Relaxed point defects in N2MgLi4 (P63mc)

Each is one defect in a periodic cell, named by the atoms that it adds and removes. Nearby atoms may have rearranged, and its site needn't be the most stable one. Unless it was free, the lattice is the bulk crystal's, which may come from another functional.

One N vacancy (Li72Mg18N35, charge +3), loosely relaxed in r2SCAN:
125
Lattice="10.5345 0 0 5.2673 9.1232 0 0 0 12.1052" pbc="T T T"
Mg 10.532 2.028 0.124
Mg 3.495 2.022 0.582
Mg 7.044 2.019 0.584
Mg 5.267 5.07 0.567
Mg 8.798 5.053 0.586
Mg 12.272 5.052 0.592
Mg 7.022 8.128 0.585
Mg 14.051 8.134 0.584
Mg 10.533 8.113 0.719
Li 3.379 0.079 2.028
Li 7.142 0.071 2.027
Li 5.273 3.042 1.952
Li 1.809 3.058 1.956
Li 8.722 3.07 1.953
Li 10.532 5.961 2.028
Li 7.026 6.079 1.953
Li 14.045 6.09 1.954
Li 5.273 9.063 1.956
Li 3.575 4.094 2.743
Li 5.26 1.064 2.849
Li 6.953 4.095 2.767
N 5.266 5.07 2.835
Li 5.267 7.023 2.757
N 3.466 2.076 2.89
N 7.065 2.073 2.892
N 8.76 5.012 2.893
N 12.309 5.012 2.891
Li 8.733 7.087 2.858
Li 12.327 7.083 2.865
N 6.959 8.126 2.889
N 10.535 8.11 2.926
N 14.108 8.126 2.889
Li 1.978 0.887 3.496
Li 8.551 0.887 3.473
Li 10.533 4.325 3.459
Li 5.258 3.165 4.081
Li 2.208 3.313 4.138
Li 8.333 3.303 4.139
Li 3.626 6.002 4.079
Li 6.915 6.017 4.081
Li 5.262 8.603 4.137
Li 10.528 6.509 4.179
Li 9.151 8.919 4.176
Li 11.915 8.928 4.176
Li 3.618 1.942 5.199
Li 6.908 1.945 5.193
Li 8.8 5.217 5.195
Li 12.266 5.224 5.194
Li 13.901 8.049 5.186
Li 7.156 8.058 5.194
Li 5.269 5.069 5.332
Li 10.536 2.032 5.393
Li 10.534 8.113 5.721
N 10.54 0.029 5.97
N 5.269 3.047 6.044
N 8.806 3.022 5.973
N 12.269 3.023 5.973
N 3.516 6.076 6.041
N 7.02 6.077 6.043
N 10.539 6.116 6.095
N 8.809 9.103 6.094
N 12.262 9.103 6.093
Mg 1.779 1 6.685
Mg 8.76 0.997 6.678
Mg 3.483 4.036 6.686
Mg 7.056 4.036 6.686
Mg 10.536 4.078 6.682
Mg 5.266 7.13 6.683
Mg 5.269 1.094 6.836
Mg 8.711 7.052 6.838
Mg 12.362 7.057 6.841
Li 10.535 0.015 8.047
Li 8.796 3.026 8.046
Li 12.279 3.031 8.049
Li 3.439 0.041 8.114
Li 7.103 0.047 8.113
Li 5.271 3.214 8.09
Li 3.661 5.994 8.09
Li 6.873 5.994 8.089
Li 10.538 5.989 8.115
Li 10.539 8.105 8.727
N 1.741 1.02 8.911
N 8.801 1.021 8.908
N 7.035 4.048 8.95
N 10.538 4.029 8.909
N 5.269 7.103 8.947
N 5.271 0.988 9.003
Li 3.515 2.017 9.039
Li 7.03 2.018 9.044
Li 10.54 2.021 8.955
N 3.506 4.047 8.95
Li 8.79 5.063 9.036
Li 12.29 5.063 9.041
N 8.802 7.105 9.004
N 12.273 7.104 9.005
Li 7.03 8.106 9.039
Li 14.047 8.108 9.037
Li 5.272 5.064 9.274
Li 10.537 0.023 10.096
Li 5.267 2.891 10.14
Li 8.808 3.03 10.096
Li 12.271 3.021 10.098
Li 7.161 6.149 10.14
Li 13.917 6.157 10.141
Li 10.538 6.379 10.144
Li 9.03 8.975 10.144
Li 12.038 8.966 10.143
Li 1.928 0.907 11.044
Li 8.608 0.912 11.038
Li 10.543 4.253 11.041
Li 3.514 4.055 11.148
Li 7.026 4.051 11.149
Li 5.273 7.09 11.144
Li 5.272 0.998 11.313
Li 8.794 7.097 11.321
Li 12.282 7.095 11.327
N 1.757 3.04 12.054
N 5.269 3.03 12.078
N 8.778 3.042 12.051
N 7.034 6.088 12.078
N 10.534 6.099 12.101
N 14.034 6.089 12.079
N 5.271 9.121 12.052
N 8.791 9.118 12.1
N 12.277 9.117 12.099

One N vacancy (Li72Mg18N35, charge -3, atomic moments summing to 0.8 μB), relaxed in r2SCAN:
125
Lattice="10.5345 0 0 5.2673 9.1232 0 0 0 12.1052" pbc="T T T"
N 5.278 3.063 0.041
N 8.697 3.068 0.02
N 13.943 5.996 0.028
N 10.546 6.101 0.038
N 12.218 9.103 0.032
Mg 10.522 2.056 0.196
Mg 6.833 8.06 0.246
Mg 14.33 8.145 0.389
Mg 3.549 2.011 0.677
Mg 7.008 1.971 0.735
Mg 8.819 5.025 0.721
Mg 12.256 4.963 0.746
Mg 5.26 5.232 0.735
Mg 10.446 8.184 0.724
Li 1.684 2.722 2.007
Li 8.855 2.839 1.995
Li 5.261 3.17 2.04
Li 13.853 6.241 2.036
Li 7.161 6.27 2.003
Li 12.465 8.844 1.995
Li 8.414 9.072 1.985
Li 0.305 0.285 2.078
Li 10.562 6.204 2.077
Li 5.231 7.234 2.624
Li 5.29 0.987 2.711
Li 10.519 4.044 2.775
N 3.538 2.012 2.928
N 7.039 2.042 2.943
N 8.837 5.093 2.925
N 10.547 8.119 2.947
Li 3.448 4.092 2.981
Li 7.076 4.123 2.957
N 5.267 5.108 2.957
N 12.212 5.067 2.956
Li 8.823 0.935 3.054
N 10.552 2.074 3.076
N 7.021 8.141 3.119
Li 8.798 7.125 3.211
N 13.968 8.059 3.158
Li 12.242 7.062 3.323
Li 1.787 1.034 3.468
Li 3.757 0.105 4.056
Li 6.933 0.119 4.066
Li 5.304 2.881 4.078
Li 8.887 3.086 4.07
Li 12.086 3.237 4.085
Li 10.498 5.79 4.117
Li 3.802 6.213 4.101
Li 6.722 6.232 4.078
Li 5.208 8.827 4.134
Li 10.503 1.924 5.133
Li 3.458 2.134 5.147
Li 8.604 5.093 5.099
Li 10.564 8.021 5.143
Li 7.095 2.087 5.177
Li 5.272 4.934 5.187
Li 12.429 5.14 5.155
Li 13.919 8.146 5.192
Li 7.131 8.164 5.164
N 0.006 0.01 6.043
N 8.76 3.046 6.029
N 1.771 3.057 6.022
N 7.032 6.066 6.027
N 10.547 6.091 6.031
N 8.79 9.113 6.019
N 12.28 9.119 6.048
N 5.27 3.038 6.066
N 3.504 6.069 6.054
Mg 10.524 4.049 6.607
Mg 5.274 7.104 6.637
Mg 1.753 1.019 6.676
Mg 5.26 0.995 6.656
Mg 8.795 1.01 6.702
Mg 8.785 7.083 6.671
Mg 12.291 7.097 6.715
Mg 3.508 4.055 6.755
Mg 7.035 4.057 6.755
Li 3.406 0.011 8.055
Li 7.1 0.047 8.082
Li 5.281 2.976 8.091
Li 8.841 2.985 8.071
Li 12.213 2.955 8.059
Li 10.508 6.025 8.056
Li 3.568 6.176 8.082
Li 6.995 6.181 8.058
Li 5.302 9.116 8.097
Li 10.531 8.119 8.719
N 1.809 1.04 8.824
N 8.739 1.045 8.844
Li 12.269 5.043 8.823
N 5.284 7.034 8.781
N 5.265 0.979 8.94
N 10.536 4.072 8.877
Li 5.247 5.076 8.947
N 8.82 7.089 8.903
N 12.254 7.074 8.891
Li 3.525 2.007 9.04
N 3.495 4.053 8.964
N 7.023 4.052 8.966
Li 8.816 5.075 8.96
Li 7.015 1.997 9.067
Li 10.54 1.993 9.203
Li 6.983 8.118 9.217
Li 14.113 8.136 9.167
Li 7.151 5.923 10.144
Li 10.679 6.339 10.143
Li 8.961 8.941 10.133
Li 8.738 3.147 10.169
Li 5.275 3.193 10.194
Li 12.351 3.187 10.151
Li 13.679 6.019 10.19
Li 12.146 8.793 10.179
Li 10.514 0.063 10.365
Li 5.177 6.827 10.823
Li 1.997 1.096 10.992
Li 8.502 1.056 10.985
Li 10.542 4.241 11.071
Li 5.307 1.059 11.197
Li 8.801 6.991 11.305
Li 7.01 4.032 11.447
Li 3.543 4.077 11.393
Li 12.305 7.08 11.667
N 3.511 0.007 12.086
N 1.836 3.06 12.103
N 7.12 5.974 12.085

One N vacancy (Li72Mg18N35, charge -1), loosely relaxed in r2SCAN:
125
Lattice="10.5345 0 0 5.2673 9.1232 0 0 0 12.1052" pbc="T T T"
Mg 10.542 2.019 0.526
Mg 3.499 2.02 0.61
Mg 7.033 2.02 0.621
Mg 5.267 5.074 0.632
Mg 8.79 5.076 0.609
Mg 12.277 5.075 0.609
Mg 7.027 8.13 0.614
Mg 14.039 8.125 0.613
Mg 10.534 8.113 0.657
Li 1.842 3.089 1.943
Li 8.698 3.092 1.947
Li 5.269 9.032 1.943
Li 3.47 0.027 2.018
Li 7.057 0.019 2.019
Li 5.261 3.048 2.006
Li 3.512 6.085 2.002
Li 7.019 6.089 2.004
Li 10.534 6.054 2.02
N 3.506 2.054 2.897
N 7.03 2.052 2.903
N 5.261 5.082 2.908
N 8.774 5.058 2.897
N 12.284 5.061 2.896
N 7.005 8.115 2.902
N 10.534 8.112 2.903
N 14.052 8.123 2.899
Li 1.702 1.043 2.99
Li 5.266 1.011 2.98
Li 8.826 1.033 2.981
Li 10.54 4.019 2.986
Li 3.518 4.074 2.98
Li 7.006 4.073 2.981
Li 5.261 7.091 2.966
Li 8.777 7.103 2.979
Li 12.292 7.098 2.979
Li 3.462 0.021 4.105
Li 7.072 0.015 4.102
Li 5.258 3.049 4.107
Li 10.539 6.044 4.1
Li 3.541 6.077 4.105
Li 6.997 6.091 4.106
Li 1.844 3.082 4.18
Li 8.698 3.077 4.176
Li 5.27 9.02 4.185
Li 3.505 2.023 5.188
Li 7.018 2.022 5.197
Li 5.262 5.073 5.183
Li 8.774 5.077 5.195
Li 12.297 5.076 5.197
Li 7.017 8.118 5.194
Li 10.533 8.114 5.168
Li 14.051 8.105 5.202
Li 10.54 2.021 5.366
N 5.27 3.03 6.056
N 1.785 3.064 6.119
N 8.751 3.059 6.112
N 7.034 6.077 6.057
N 10.535 6.09 6.052
N 14.039 6.082 6.058
N 5.264 9.078 6.126
N 8.796 9.111 6.059
N 12.28 9.115 6.056
Mg 1.768 1.004 6.684
Mg 5.268 1.003 6.705
Mg 8.769 1.003 6.691
Mg 3.521 4.054 6.711
Mg 7.018 4.054 6.714
Mg 10.537 4.067 6.694
Mg 5.272 7.081 6.716
Mg 8.787 7.096 6.704
Mg 12.283 7.098 6.706
Li 1.758 3.037 8.073
Li 5.266 3.037 8.079
Li 8.784 3.039 8.073
Li 3.513 6.073 8.074
Li 7.03 6.072 8.079
Li 10.534 6.079 8.077
Li 5.271 9.115 8.072
Li 8.78 9.119 8.076
Li 12.293 9.121 8.076
N 1.769 1.002 8.961
N 5.27 1.006 8.968
N 8.775 1.003 8.965
Li 3.518 2.024 9.038
Li 7.027 2.025 9.033
Li 10.541 2.019 9.012
N 3.53 4.052 8.964
N 7.014 4.053 8.966
N 10.538 4.056 8.964
Li 5.273 5.059 9.038
Li 8.778 5.061 9.045
Li 12.299 5.062 9.033
N 5.275 7.072 8.965
N 8.786 7.093 8.966
N 12.289 7.094 8.965
Li 7.028 8.099 9.035
Li 10.539 8.104 9.023
Li 14.053 8.097 9.031
Li 8.787 3.038 10.121
Li 12.288 3.048 10.115
Li 3.521 6.081 10.15
Li 10.537 6.09 10.142
Li 5.264 9.12 10.108
Li 8.798 9.118 10.137
Li 12.283 9.115 10.138
Li 5.271 3.044 10.151
Li 7.014 6.084 10.153
Li 1.766 1.002 11.17
Li 5.275 1.001 11.22
Li 8.775 0.998 11.179
Li 7.034 4.048 11.208
Li 3.503 4.052 11.211
Li 10.54 4.064 11.183
Li 5.267 7.105 11.215
Li 8.79 7.101 11.214
Li 12.287 7.097 11.212
N 1.791 3.08 12.014
N 8.745 3.074 12.024
N 5.261 9.075 12.004
N 5.27 3.039 12.09
N 7.026 6.089 12.091
N 10.533 6.101 12.084
N 14.042 6.088 12.089
N 8.796 9.119 12.078
N 12.274 9.119 12.081

One N vacancy (Li72Mg18N35, charge +2, atomic moments summing to 0.4 μB), loosely relaxed in r2SCAN:
125
Lattice="10.5345 0 0 5.2673 9.1232 0 0 0 12.1052" pbc="T T T"
Mg 10.533 2.029 0.215
Mg 3.493 2.026 0.606
Mg 7.043 2.025 0.611
Mg 5.268 5.067 0.579
Mg 8.792 5.052 0.606
Mg 12.276 5.052 0.616
Mg 7.018 8.127 0.615
Mg 14.053 8.13 0.61
Mg 10.535 8.11 0.694
Li 0 0.001 1.971
Li 3.419 0.053 2.029
Li 7.114 0.053 2.028
Li 1.77 3.04 1.969
Li 5.265 3.046 1.971
Li 8.763 3.047 1.967
Li 10.528 5.993 2.027
Li 7.034 6.077 1.971
Li 14.04 6.081 1.972
Li 3.563 4.091 2.797
Li 6.966 4.09 2.803
N 5.266 5.071 2.847
Li 5.266 7.039 2.766
Li 5.265 1.055 2.872
N 3.488 2.065 2.897
N 7.046 2.064 2.896
N 8.759 5.031 2.892
N 12.308 5.035 2.895
Li 8.74 7.082 2.888
Li 12.327 7.08 2.875
N 6.979 8.111 2.895
N 10.535 8.11 2.929
N 14.088 8.112 2.894
Li 8.625 0.924 3.347
Li 10.534 4.237 3.325
Li 1.907 0.924 3.356
Li 5.266 3.118 4.081
Li 2.136 3.269 4.135
Li 8.402 3.262 4.134
Li 3.593 6.052 4.079
Li 6.934 6.051 4.08
Li 5.265 8.661 4.135
Li 10.545 6.425 4.155
Li 9.083 8.959 4.156
Li 11.99 8.952 4.155
Li 3.591 1.95 5.195
Li 6.937 1.948 5.192
Li 8.803 5.193 5.182
Li 12.266 5.193 5.192
Li 7.14 8.083 5.198
Li 13.926 8.08 5.199
Li 10.534 2.028 5.306
Li 5.263 5.067 5.262
Li 10.533 8.112 5.618
N 10.537 0.012 5.997
N 5.268 3.045 6.044
N 8.79 3.031 5.997
N 12.283 3.032 5.998
N 3.514 6.08 6.043
N 7.021 6.08 6.043
N 10.537 6.112 6.091
N 8.805 9.106 6.092
N 12.267 9.107 6.092
Mg 1.761 1.012 6.687
Mg 8.778 1.011 6.685
Mg 3.496 4.044 6.687
Mg 7.043 4.045 6.681
Mg 10.534 4.058 6.676
Mg 5.267 7.114 6.684
Mg 5.269 1.078 6.806
Mg 8.727 7.06 6.808
Mg 12.345 7.065 6.811
Li 3.435 0.037 8.104
Li 7.102 0.048 8.105
Li 8.775 3.043 8.051
Li 12.293 3.048 8.052
Li 5.275 3.156 8.087
Li 3.609 6.023 8.089
Li 6.926 6.023 8.088
Li 10.54 5.986 8.105
Li 5.27 9.114 8.053
Li 10.539 8.105 8.753
N 1.744 1.019 8.925
N 8.796 1.02 8.925
Li 10.539 2.022 8.946
N 10.537 4.034 8.92
N 5.27 0.995 8.993
Li 3.515 2.017 9.047
N 3.512 4.05 8.957
N 7.03 4.053 8.955
N 5.268 7.097 8.956
N 8.795 7.102 8.994
N 12.279 7.102 8.996
Li 7.028 2.02 9.063
Li 8.789 5.066 9.055
Li 12.291 5.065 9.064
Li 7.03 8.106 9.059
Li 14.045 8.108 9.052
Li 5.272 5.064 9.181
Li 10.532 0.04 10.106
Li 5.258 2.955 10.145
Li 8.821 3.02 10.103
Li 12.264 3.008 10.105
Li 7.101 6.117 10.146
Li 13.98 6.127 10.147
Li 10.534 6.349 10.145
Li 9.001 8.997 10.145
Li 12.071 8.985 10.145
Li 1.904 0.918 11.084
Li 8.63 0.926 11.082
Li 10.545 4.228 11.072
Li 3.5 4.049 11.175
Li 7.035 4.041 11.167
Li 5.275 7.107 11.17
Li 5.274 1.018 11.295
Li 8.773 7.09 11.303
Li 12.301 7.084 11.303
N 8.776 3.042 12.049
N 1.756 3.044 12.052
N 5.268 3.026 12.085
N 7.033 6.09 12.086
N 10.535 6.094 12.1
N 14.035 6.09 12.087
N 5.269 9.121 12.054
N 8.79 9.119 12.102
N 12.279 9.119 12.101

One N vacancy (Li72Mg18N35, charge -2, atomic moments summing to 0.4 μB), relaxed in r2SCAN:
125
Lattice="10.5345 0 0 5.2673 9.1232 0 0 0 12.1052" pbc="T T T"
N 6.969 0.02 0.02
N 1.808 3.109 0.001
N 8.72 3.084 0.014
N 3.468 5.993 0.009
N 5.255 3.048 0.067
Mg 6.933 8.135 0.311
Mg 10.553 2.024 0.444
Mg 14.1 8.088 0.437
Mg 8.787 5.067 0.646
Mg 3.472 1.986 0.719
Mg 5.279 5.136 0.723
Mg 12.256 5.077 0.679
Mg 10.531 8.115 0.653
Mg 7.019 2.023 0.756
Li 0.049 0.009 2.041
Li 8.905 3.047 2.011
Li 12.196 3.052 2.018
Li 10.502 6.111 2.041
Li 13.955 6.152 2.019
Li 7.142 6.267 1.978
Li 8.638 8.942 1.975
Li 12.373 8.982 2.006
Li 5.204 3.094 2.059
Li 5.249 0.982 2.827
Li 8.805 1.001 2.895
N 3.503 2.033 2.949
Li 7.043 4.101 2.882
N 5.255 5.082 2.95
N 8.797 5.095 2.909
N 12.257 5.083 2.929
Li 5.258 7.124 2.853
N 10.525 8.09 2.917
Li 1.739 1.016 2.954
N 7.02 2.033 2.957
N 10.534 2.06 2.988
Li 3.476 4.079 3.002
N 7.019 8.109 2.984
N 14.032 8.099 2.977
Li 10.519 4.066 3.081
Li 12.278 7.103 3.125
Li 8.779 7.102 3.19
Li 3.541 0.138 4.069
Li 7.016 0.158 4.088
Li 1.758 2.984 4.099
Li 5.35 2.968 4.114
Li 8.685 2.953 4.094
Li 10.56 6.043 4.103
Li 3.639 6.119 4.096
Li 6.87 6.061 4.07
Li 5.262 9.082 4.098
Li 10.506 2.016 5.138
Li 8.719 5.05 5.104
Li 12.353 5.058 5.143
Li 7.048 8.121 5.123
Li 10.542 8.142 5.124
Li 14.01 8.144 5.14
Li 3.534 2.076 5.218
Li 5.256 5.001 5.224
Li 7.019 2.043 5.324
N 7.027 0.011 6.05
N 1.767 3.051 6.04
N 3.507 6.069 6.037
N 7.035 6.076 6.02
N 10.544 6.082 6.023
N 5.271 9.122 6.025
N 8.784 9.113 6.023
N 5.28 3.03 6.098
N 8.771 3.033 6.053
Mg 10.533 4.053 6.644
Mg 8.792 7.085 6.633
Mg 1.74 1.005 6.668
Mg 5.25 0.969 6.746
Mg 8.824 0.987 6.72
Mg 5.269 7.114 6.657
Mg 12.296 7.1 6.663
Mg 3.503 4.058 6.757
Mg 7.054 4.086 6.755
Li 10.526 6.094 8.03
Li 12.204 2.945 8.067
Li 5.31 3.012 8.102
Li 8.861 2.955 8.084
Li 7.001 6.246 8.059
Li 14.1 6.192 8.067
Li 8.633 9.052 8.06
Li 12.389 9.104 8.085
Li 5.3 9.103 8.168
N 1.82 1.041 8.837
Li 12.282 5.072 8.823
N 5.274 7.02 8.821
N 8.759 1.024 8.902
N 10.539 4.084 8.915
Li 8.796 5.067 8.863
N 8.803 7.079 8.907
N 12.266 7.079 8.917
Li 10.538 8.098 8.895
N 5.282 0.998 8.977
Li 3.523 2.011 8.959
N 7.048 4.049 8.976
N 3.508 4.058 8.968
Li 5.288 5.063 8.96
Li 7.038 2.016 9.054
Li 10.561 1.976 9.244
Li 14.103 8.102 9.23
Li 6.957 8.136 9.292
Li 12.404 3.263 10.143
Li 7.171 5.916 10.128
Li 13.898 5.881 10.147
Li 10.55 6.073 10.094
Li 8.954 9.092 10.13
Li 5.204 3.086 10.197
Li 8.752 3.215 10.156
Li 12.164 9.041 10.159
Li 10.43 0.044 10.521
Li 5.255 6.835 10.943
Li 1.94 1.153 10.972
Li 8.55 1.154 11.092
Li 10.561 4.083 11.201
Li 8.816 7.076 11.202
Li 12.276 7.056 11.225
Li 5.284 1.062 11.329
Li 6.979 4.015 11.359
Li 3.548 4.034 11.462
N 3.561 0.002 12.089
N 7.056 6.017 12.085
N 10.531 6.088 12.083

One Li vacancy (Li71Mg18N36, charge -1), loosely relaxed in r2SCAN:
125
Lattice="10.5345 0 0 5.2673 9.1232 0 0 0 12.1052" pbc="T T T"
N 1.762 3.045 0.008
N 8.773 3.046 0.008
N 5.267 9.116 0.007
Mg 10.534 8.11 0.524
Mg 10.534 2.026 0.633
Mg 5.266 5.07 0.584
Mg 3.526 2.028 0.675
Mg 7.009 2.028 0.677
Mg 8.768 5.082 0.676
Mg 12.3 5.082 0.677
Mg 7.029 8.097 0.675
Mg 14.039 8.094 0.674
Li 5.265 3.118 2.037
Li 3.58 6.048 2.039
Li 6.953 6.048 2.038
Li 10.534 6.184 1.995
Li 8.864 9.072 1.994
Li 12.203 9.072 1.994
Li 1.796 3.067 2.087
Li 8.737 3.065 2.086
Li 5.265 9.075 2.091
Li 1.78 1.002 2.804
Li 8.747 1.001 2.806
N 10.533 2.03 2.849
Li 10.531 4.091 2.8
N 10.533 8.111 2.839
N 3.526 1.998 2.886
N 7.004 1.998 2.887
N 5.266 5.071 2.947
N 8.795 5.099 2.888
N 12.271 5.1 2.888
N 7.058 8.111 2.885
N 14.008 8.11 2.885
Li 5.264 1.003 2.981
Li 8.789 7.106 2.986
Li 12.272 7.107 2.987
Li 3.438 4.019 3.141
Li 7.088 4.02 3.138
Li 5.264 7.186 3.15
Li 3.396 0.068 4.075
Li 7.133 0.069 4.075
Li 5.267 2.964 4.098
Li 10.533 5.948 4.077
Li 7.09 6.122 4.098
Li 13.973 6.123 4.097
Li 10.536 0.517 4.284
Li 9.202 2.802 4.271
Li 11.861 2.8 4.273
Li 10.531 8.112 5.007
Li 5.263 5.072 5.091
Li 3.459 2.088 5.192
Li 7.072 2.089 5.195
Li 8.751 4.998 5.195
Li 12.312 4.997 5.197
Li 6.945 8.128 5.19
Li 14.121 8.133 5.191
N 3.486 0.013 6.017
N 7.049 0.016 6.017
N 5.268 3.043 6.044
N 3.514 6.079 6.043
N 7.019 6.08 6.044
N 10.535 6.05 6.018
N 1.822 3.08 6.104
N 8.716 3.078 6.104
N 5.269 9.046 6.104
Mg 5.268 0.988 6.64
Mg 8.801 7.106 6.641
Mg 12.27 7.11 6.64
Mg 1.675 1.063 6.656
Mg 8.863 1.062 6.657
Mg 10.533 3.954 6.655
Mg 3.553 4.076 6.716
Mg 6.985 4.076 6.716
Mg 5.266 7.049 6.715
Li 3.386 0.069 8.044
Li 7.153 0.073 8.042
Li 10.537 5.929 8.041
Li 5.269 2.892 8.091
Li 1.867 3.107 8.109
Li 8.668 3.101 8.11
Li 7.147 6.157 8.091
Li 13.925 6.152 8.092
Li 5.268 8.991 8.11
Li 10.538 2.023 8.743
Li 5.272 5.062 8.707
Li 10.54 8.101 8.675
N 5.269 0.974 8.939
N 8.81 7.112 8.94
N 12.263 7.11 8.94
N 1.721 1.032 8.981
N 8.817 1.033 8.983
N 10.537 4.01 8.982
N 3.555 4.077 8.977
N 6.984 4.076 8.978
N 5.27 7.043 8.976
Li 3.513 2.019 9.175
Li 7.03 2.02 9.178
Li 8.784 5.061 9.173
Li 12.293 5.062 9.178
Li 7.027 8.107 9.18
Li 14.051 8.106 9.177
Li 5.269 3.352 10.141
Li 3.783 5.923 10.142
Li 6.755 5.92 10.142
Li 10.536 6.352 10.109
Li 9.021 8.982 10.11
Li 12.053 8.979 10.109
Li 10.536 0.292 10.168
Li 9.031 2.897 10.17
Li 12.042 2.892 10.168
Li 1.882 0.936 11.224
Li 8.656 0.937 11.226
Li 5.272 1.166 11.177
Li 3.389 3.975 11.218
Li 7.151 3.976 11.218
Li 10.541 4.195 11.231
Li 8.648 7.013 11.177
Li 12.425 7.013 11.176
Li 5.271 7.239 11.217
N 3.509 0.002 12.062
N 7.023 0.001 12.061
N 5.267 3.047 12.08
N 3.515 6.079 12.08
N 7.017 6.081 12.08
N 10.534 6.081 12.063

One Mg vacancy (Li72Mg17N36, charge -2), loosely relaxed in r2SCAN:
125
Lattice="10.5345 0 0 5.2673 9.1232 0 0 0 12.1052" pbc="T T T"
N 10.537 6.111 0.048
N 8.795 9.115 0.039
N 12.272 9.114 0.045
Mg 3.541 2.048 0.624
Mg 6.997 2.045 0.627
Mg 5.267 5.07 0.646
Mg 8.755 5.082 0.622
Mg 12.318 5.079 0.626
Mg 7.02 8.077 0.624
Mg 14.051 8.077 0.625
Mg 10.532 8.115 0.782
Li 10.545 0.483 1.785
Li 9.146 2.823 1.817
Li 11.91 2.804 1.804
Li 7.11 0.047 2.043
Li 3.417 0.054 2.041
Li 5.268 3.046 2.019
Li 10.535 5.992 2.045
Li 7.031 6.08 2.02
Li 14.035 6.083 2.02
Li 3.394 3.993 2.823
Li 7.133 3.996 2.829
Li 5.265 7.24 2.799
Li 5.264 1.023 2.948
N 3.528 1.997 2.916
N 7.007 1.996 2.916
N 5.267 5.072 2.869
N 8.798 5.102 2.914
N 12.271 5.105 2.917
N 7.06 8.11 2.917
N 14.007 8.107 2.919
Li 8.774 7.101 2.956
Li 12.288 7.101 2.957
N 10.534 8.113 2.985
Li 8.746 0.998 3.146
N 10.533 2.033 3.119
Li 10.533 4.098 3.136
Li 1.784 0.999 3.163
Li 10.529 0.001 4.011
Li 8.794 3.038 4.024
Li 12.275 3.047 4.019
Li 5.267 3.135 4.057
Li 3.603 6.048 4.052
Li 6.927 6.049 4.055
Li 10.532 6.23 4.112
Li 8.915 9.053 4.108
Li 12.157 9.056 4.11
Li 3.53 2.039 5.1
Li 7 2.039 5.105
Li 8.752 5.094 5.098
Li 12.311 5.098 5.099
Li 7.033 8.095 5.102
Li 14.031 8.092 5.102
Li 10.534 2.026 5.18
Li 5.264 5.07 5.237
Li 10.533 8.113 5.345
N 1.761 3.044 6.002
N 8.774 3.043 6.003
N 5.267 3.067 6.02
N 3.531 6.072 6.018
N 7.004 6.071 6.018
N 5.269 9.121 5.999
N 10.535 6.113 6.057
N 8.805 9.111 6.054
N 12.268 9.109 6.055
Mg 1.795 0.994 6.66
Mg 8.743 0.993 6.66
Mg 5.27 1.064 6.712
Mg 3.482 4.038 6.662
Mg 7.053 4.039 6.666
Mg 10.534 4.1 6.654
Mg 5.268 7.133 6.657
Mg 8.74 7.073 6.713
Mg 12.329 7.074 6.715
Li 10.542 0.09 8.019
Li 8.861 2.991 8.021
Li 12.209 2.995 8.02
Li 5.27 3.172 8.067
Li 3.628 6.016 8.063
Li 6.908 6.024 8.066
Li 8.89 9.056 8.143
Li 10.538 6.212 8.162
Li 12.176 9.061 8.153
N 1.741 1.024 8.87
N 8.801 1.021 8.866
N 5.264 1.06 8.94
Li 3.508 2.042 8.891
Li 7.03 2.039 8.902
N 10.536 4.031 8.861
N 3.515 4.057 8.908
N 7.024 4.058 8.912
Li 8.772 5.059 8.875
Li 12.307 5.061 8.884
N 5.266 7.094 8.906
N 8.738 7.075 8.936
N 12.335 7.076 8.933
Li 7.01 8.102 8.908
Li 14.063 8.1 8.873
Li 10.539 2.022 9.077
Li 5.271 5.066 9.231
Li 10.543 8.097 9.346
Li 1.815 3.094 10.115
Li 8.726 3.092 10.118
Li 7.188 6.155 10.148
Li 13.895 6.177 10.146
Li 5.247 9.045 10.113
Li 5.261 2.862 10.15
Li 3.083 0.259 10.279
Li 7.509 0.26 10.302
Li 10.533 5.484 10.325
Li 5.279 0.839 11.178
Li 3.547 4.076 11.21
Li 6.989 4.067 11.217
Li 5.274 7.052 11.202
Li 8.935 7.175 11.179
Li 12.139 7.174 11.185
Li 1.362 1.239 11.651
Li 9.223 1.269 11.7
Li 10.537 3.482 11.745
N 1.875 3.108 12.045
N 8.66 3.108 12.049
N 5.267 8.987 12.042
N 5.269 3.059 12.09
N 3.526 6.073 12.088
N 7.008 6.073 12.089
